Relaxed structures from a DFT study of one Al atom on free-standing graphene with a divacancy

They can include metastable forms and reference structures, such as a clean host or a free molecule. Learned potentials proposed many of the starting structures, and made any amorphous part.

A slab (AlC70), relaxed in r2SCAN+rVV10:
71
Lattice="14.7285 0 0 -7.3642 12.7552 0 0 0 14" pbc="T T F"
C 12.984 0.003 5.971
C 4.28 0.273 5.994
C 6.735 0.324 5.99
C 9.181 0.365 5.981
C 11.622 0.439 5.96
C 1.674 1.445 5.979
C 13.83 1.468 5.97
C 4.224 1.683 5.992
C 6.686 1.749 5.994
C 9.118 1.786 5.988
C 11.512 1.83 5.979
C 0.445 2.171 5.971
C 2.942 2.29 5.984
C 5.449 2.437 5.994
C 12.771 2.429 5.959
C 7.897 2.484 5.994
C 10.31 2.523 5.989
C 0.527 3.677 5.971
C -1.897 3.847 5.972
C 2.987 3.755 5.98
C 5.461 3.865 5.992
C 7.909 3.909 5.995
C 10.353 3.925 5.986
C -0.645 4.494 5.969
C 1.771 4.457 5.973
C 4.23 4.544 5.985
C 6.69 4.614 5.994
C 9.138 4.633 5.992
C 11.615 4.58 5.978
C -0.604 5.931 5.968
C 1.829 5.928 5.97
C -3.079 5.992 5.979
C 4.283 6.003 5.981
C 9.168 6.049 5.991
C 6.723 6.052 5.992
C -1.821 6.659 5.973
C 0.627 6.657 5.967
C 3.068 6.705 5.973
C 10.427 6.719 5.986
C 5.52 6.779 5.985
C 7.954 6.776 5.992
C -4.267 8.13 5.988
C -1.793 8.078 5.977
C 0.659 8.095 5.968
C 3.121 8.166 5.97
C 7.995 8.214 5.99
C 5.582 8.25 5.981
C -3.009 8.785 5.985
C -0.562 8.8 5.974
C 1.888 8.843 5.968
C 9.244 8.871 5.992
C 4.366 8.952 5.973
C 6.828 9.021 5.984
C -2.977 10.194 5.991
C -0.552 10.228 5.979
C -5.428 10.282 5.994
C 1.902 10.272 5.97
C 4.42 10.419 5.972
C 6.926 10.541 5.979
C -4.167 10.882 5.996
C -1.772 10.927 5.987
C 0.662 10.962 5.976
C 3.126 11.025 5.97
C -6.48 11.225 5.987
C 5.683 11.243 5.972
C -4.278 12.274 5.994
C -1.834 12.344 5.991
C 0.612 12.384 5.982
C 3.06 12.433 5.974
C -5.621 12.713 5.987
Al 12.789 1.092 8.041

A slab (AlC70), relaxed in r2SCAN+rVV10:
71
Lattice="14.7285 0 0 -7.3642 12.7552 0 0 0 14" pbc="T T F"
C 1.681 1.483 5.993
C 0.442 2.198 5.99
C 2.951 2.317 6.027
C 0.529 3.715 6.024
C 2.992 3.776 6.01
C 5.464 3.878 6.049
C 1.772 4.48 6.01
C 4.234 4.559 6.023
C 1.829 5.947 6.027
C 4.283 6.019 6.019
C 6.726 6.062 6.05
C 3.068 6.72 6.021
C 5.521 6.791 6.028
C 3.119 8.178 6.031
C 5.578 8.259 6.024
C 4.361 8.962 6.025
C 6.823 9.031 6.036
C 4.408 10.426 6.034
C 6.915 10.542 6.025
C 8.233 11.217 6.04
C 5.67 11.26 6.021
C 5.596 12.74 6.03
C 4.275 0.285 6.136
C 6.734 0.337 6.117
C 9.182 0.376 6.104
C 11.626 0.444 6.085
C 13.839 1.477 6.097
C 4.227 1.699 6.08
C 6.69 1.76 6.1
C 9.125 1.792 6.112
C 11.523 1.834 6.127
C 12.778 2.434 6.139
C 5.452 2.45 6.076
C 7.903 2.491 6.101
C 10.328 2.524 6.125
C -1.893 3.846 6.122
C 7.914 3.919 6.09
C 10.361 3.932 6.125
C -0.644 4.512 6.076
C 6.695 4.624 6.062
C 9.145 4.641 6.105
C 11.618 4.587 6.125
C -0.606 5.948 6.081
C -3.078 6.001 6.116
C 9.171 6.058 6.096
C -1.823 6.675 6.109
C 0.624 6.672 6.058
C 10.428 6.728 6.112
C 7.955 6.786 6.07
C -4.268 8.141 6.122
C -1.796 8.092 6.121
C 0.655 8.111 6.075
C 7.993 8.224 6.066
C -3.013 8.8 6.138
C -0.565 8.814 6.11
C 1.885 8.857 6.058
C 9.242 8.879 6.102
C -0.555 10.241 6.124
C -5.431 10.291 6.106
C 1.897 10.284 6.074
C -1.778 10.94 6.15
C 0.658 10.973 6.104
C 3.123 11.035 6.061
C -1.839 12.357 6.14
C 0.61 12.397 6.109
C 3.066 12.445 6.086
C -5.642 12.725 6.108
C -2.98 10.208 6.156
C -4.175 10.898 6.155
C -4.283 12.285 6.159
Al 0.462 0.814 8.01

A slab (AlC70, net moment 1 μB), relaxed in r2SCAN+rVV10:
71
Lattice="14.7285 0 0 -7.3642 12.7552 0 0 0 14" pbc="T T F"
C 1.899 1.843 6.728
C 0.644 2.567 6.727
C 1.882 0.459 6.771
C 4.318 1.789 6.838
C -0.546 1.86 6.765
C 3.116 2.529 6.777
C 3.094 3.937 6.816
C 0.63 3.964 6.776
C -0.612 4.636 6.835
C 1.86 4.649 6.816
C 4.294 0.373 6.878
C 5.55 2.487 6.896
C 12.934 2.478 6.877
C -1.826 3.907 6.874
C 5.542 3.897 6.923
C 4.314 4.618 6.899
C 11.671 4.606 6.941
C 1.84 6.046 6.898
C -0.623 6.051 6.894
C 0.601 6.749 6.921
C -1.853 6.751 6.949
C -4.323 12.442 6.882
C -1.849 12.411 6.944
Al -0.001 0 7.015
C 6.753 0.356 6.969
C 11.699 1.748 7.004
C 6.771 1.771 6.951
C 9.229 1.756 7.022
C 8.003 2.469 6.986
C 10.475 2.455 7
C 7.998 3.885 6.992
C 10.457 3.884 6.975
C 6.771 4.594 6.987
C 9.227 4.589 7.003
C -3.07 6.027 6.967
C 4.295 6.024 6.978
C 6.76 6.006 7.048
C 9.215 6.005 7.037
C 3.067 6.733 6.978
C 10.432 6.728 7.024
C -1.866 8.166 6.985
C 0.591 8.162 6.985
C -3.096 8.872 7.022
C -0.636 8.87 6.991
C 1.819 8.859 7.047
C -3.114 10.3 7.002
C -0.642 10.287 7.004
C -4.338 11.007 7.006
C -1.868 11 6.977
C 0.591 10.984 7.038
C 0.609 12.4 7.025
C 9.21 0.344 7.055
C 11.684 0.314 7.131
C 5.522 6.71 7.063
C 7.984 6.705 7.085
C -4.309 8.15 7.055
C 3.048 8.138 7.063
C 9.188 8.848 7.123
C -5.572 10.277 7.131
C 1.812 10.268 7.085
C 3.067 12.382 7.123
C 5.501 8.107 7.154
C 7.973 8.12 7.151
C 4.268 8.819 7.153
C 6.731 8.791 7.208
C 4.246 10.226 7.207
C 7.907 10.894 7.247
C 3.043 10.966 7.151
C 5.478 12.297 7.248
C 6.717 10.188 7.273
C 5.462 10.912 7.273
